Relaxed crystal structures

SrP3 (C2/m), relaxed in HSE06:
{"group": "C2/m", "cell": {"a": 11.484, "b": 7.425, "c": 8.599, "beta": 103.88}, "sites": [["Sr", "4i", 0.0423, 0, 0.2404], ["Sr", "4i", 0.2932, 0, 0.7238], ["P", "4i", 0.3276, 0, 0.3379], ["P", "4i", 0.4157, 0, 0.134], ["P", "8j", 0.0978, 0.2637, 0.5236], ["P", "8j", 0.1511, 0.2472, 0.9869]]}

ZnP2 (P41212), relaxed in HSE06:
{"group": "P4_12_12", "cell": {"a": 5.081, "c": 18.577}, "sites": [["Zn", "8b", 0.1548, 0.6374, 0.0507], ["P", "8b", -0.0107, 0.9827, 0.1259], ["P", "8b", 0.8181, 0.302, 0.06]]}

NaP (P212121), relaxed in HSE06:
{"group": "P2_12_12_1", "cell": {"a": 6.039, "b": 5.603, "c": 10.097}, "sites": [["Na", "4a", 0.4161, 0.9041, 0.0337], ["Na", "4a", 0.1362, 0.6333, 0.3319], ["P", "4a", 0.308, 0.1363, 0.2836], ["P", "4a", 0.4302, 0.4021, 0.1345]]}

K3P11 (Pbcn), relaxed in HSE06:
{"group": "Pbcn", "cell": {"a": 10.682, "b": 13.849, "c": 10.84}, "sites": [["K", "4c", 0, 0.7206, 0.25], ["K", "8d", 0.2653, 0.4931, 0.4311], ["P", "4c", 0, 0.4752, 0.25], ["P", "8d", 0.0116, 0.154, 0.4853], ["P", "8d", 0.824, 0.2622, 0.2563], ["P", "8d", 0.9197, 0.371, 0.3764], ["P", "8d", 0.9185, 0.1242, 0.3122], ["P", "8d", 0.9105, 0.2908, 0.0715]]}

Cs3P7 (P41), relaxed in HSE06:
{"group": "P4_1", "cell": {"a": 9.072, "c": 17.282}, "sites": [["Cs", "4a", 0.9562, 0.9243, 0.885], ["Cs", "4a", 0.2728, 0.4869, 0.248], ["Cs", "4a", 0.42, 0.2405, 0.958], ["P", "4a", 0.1015, 0.5799, 0.0416], ["P", "4a", 0.1564, 0.5498, 0.9196], ["P", "4a", 0.8701, 0.6441, 0.035], ["P", "4a", 0.0867, 0.3524, 0.0826], ["P", "4a", 0.9872, 0.3971, 0.8903], ["P", "4a", 0.7932, 0.4653, 0.9656], ["P", "4a", 0.935, 0.27, -0.0004]]}

Cs3P11 (Pbcn), relaxed in HSE06:
{"group": "Pbcn", "cell": {"a": 11.358, "b": 15.22, "c": 11.127}, "sites": [["Cs", "4c", 0, 0.702, 0.25], ["Cs", "8d", 0.2734, 0.4889, 0.4349], ["P", "4c", 0, 0.4568, 0.25], ["P", "8d", 0.0087, 0.1651, 0.4799], ["P", "8d", 0.8336, 0.2635, 0.2557], ["P", "8d", 0.9245, 0.3622, 0.3735], ["P", "8d", 0.923, 0.138, 0.3105], ["P", "8d", 0.9155, 0.2887, 0.0756]]}

Rb3P7 (P41), relaxed in HSE06:
{"group": "P4_1", "cell": {"a": 8.789, "c": 16.624}, "sites": [["Rb", "4a", 0.95, 0.9131, 0.885], ["Rb", "4a", 0.2737, 0.4849, 0.2424], ["Rb", "4a", 0.4148, 0.2394, 0.9537], ["P", "4a", 0.1045, 0.5741, 0.0414], ["P", "4a", 0.1597, 0.5452, 0.9144], ["P", "4a", 0.8671, 0.6458, 0.0355], ["P", "4a", 0.0826, 0.3382, 0.0817], ["P", "4a", 0.9821, 0.3923, 0.8826], ["P", "4a", 0.7834, 0.4663, 0.9612], ["P", "4a", 0.9234, 0.2596, -0.005]]}

Rb3P7 (P41), relaxed in HSE06:
{"group": "P4_1", "cell": {"a": 8.824, "c": 16.802}, "sites": [["Rb", "4a", 0.9986, 1.021, 0.88], ["Rb", "4a", 0.4258, 0.2556, 0.9754], ["Rb", "4a", 0.7555, 0.5248, 0.8005], ["P", "4a", 0.9531, 0.326, 0.0089], ["P", "4a", 0.7543, 0.4733, 0.013], ["P", "4a", 0.073, 0.4041, 0.9029], ["P", "4a", 0.0972, 0.4147, 0.1035], ["P", "4a", 0.8711, 0.6844, 0.0048], ["P", "4a", 0.0821, 0.639, 0.9323], ["P", "4a", 0.0944, 0.6459, 0.0669]]}

Rb3P7 (R3c), relaxed in HSE06:
{"group": "R3c", "cell": {"a": 12.165, "c": 15.374}, "sites": [["Rb", "18b", 0.3652, 0.0822, 0.071], ["P", "6a", 0, 0, 0.1023], ["P", "18b", 0.1358, 0.177, 0.0385], ["P", "18b", 0.0917, 0.1176, 0.9064]]}

K3P7 (R3c), relaxed in HSE06:
{"group": "R3c", "cell": {"a": 11.808, "c": 14.9}, "sites": [["K", "18b", 0.3598, 0.0821, 0.071], ["P", "6a", 0, 0, 0.1063], ["P", "18b", 0.1384, 0.1828, 0.0403], ["P", "18b", 0.0934, 0.1216, 0.9039]]}

CsRb2P7 (P41), relaxed in HSE06:
{"group": "P4_1", "cell": {"a": 8.847, "c": 17.162}, "sites": [["Rb", "4a", 0.9593, 0.9216, 0.885], ["Rb", "4a", 0.2594, 0.4881, 0.2362], ["Cs", "4a", 0.4262, 0.2481, 0.9555], ["P", "4a", 0.1003, 0.5862, 0.0426], ["P", "4a", 0.1636, 0.5704, 0.9201], ["P", "4a", 0.8653, 0.6597, 0.0335], ["P", "4a", 0.0757, 0.348, 0.0748], ["P", "4a", 0.9897, 0.4224, 0.8817], ["P", "4a", 0.7874, 0.4883, 0.9558], ["P", "4a", 0.924, 0.2792, 0.9858]]}

Rb3P7 (P41), relaxed in HSE06:
{"group": "P4_1", "cell": {"a": 8.876, "c": 16.333}, "sites": [["Rb", "4a", 0.0254, 0.8284, 0.125], ["Rb", "4a", 0.4123, 0.7376, 0.9669], ["Rb", "4a", 0.3781, 0.2536, 0.8771], ["P", "4a", 0.0067, 0.2815, 0.9662], ["P", "4a", 0.7893, 0.3665, 0.9088], ["P", "4a", 0.1099, 0.4743, 0.0201], ["P", "4a", 0.9954, 0.3368, 0.8299], ["P", "4a", 0.7807, 0.5999, 0.9382], ["P", "4a", 0.0226, 0.6442, 0.9361], ["P", "4a", 0.0947, 0.5546, 0.8185]]}

Cs3P7 (P41), relaxed in HSE06:
{"group": "P4_1", "cell": {"a": 9.233, "c": 16.85}, "sites": [["Cs", "4a", 0.0161, 0.8257, 0.125], ["Cs", "4a", 0.4138, 0.7352, 0.9631], ["Cs", "4a", 0.3739, 0.2561, 0.8756], ["P", "4a", 0.0035, 0.2977, 0.963], ["P", "4a", 0.7947, 0.382, 0.9078], ["P", "4a", 0.1043, 0.482, 0.0152], ["P", "4a", 0.9931, 0.3498, 0.831], ["P", "4a", 0.7907, 0.6066, 0.936], ["P", "4a", 0.0236, 0.6462, 0.9332], ["P", "4a", 0.0908, 0.558, 0.8192]]}

Na3P11 (Pbcn), relaxed in HSE06:
{"group": "Pbcn", "cell": {"a": 9.86, "b": 12.55, "c": 10.626}, "sites": [["Na", "4c", 0, 0.7519, 0.25], ["Na", "8d", 0.2524, 0.5094, 0.4233], ["P", "4c", 0, 0.5041, 0.25], ["P", "8d", 0.0243, 0.1493, 0.4893], ["P", "8d", 0.81, 0.2686, 0.2635], ["P", "8d", 0.9181, 0.3885, 0.3811], ["P", "8d", 0.9143, 0.1165, 0.3162], ["P", "8d", 0.8954, 0.3012, 0.0723]]}
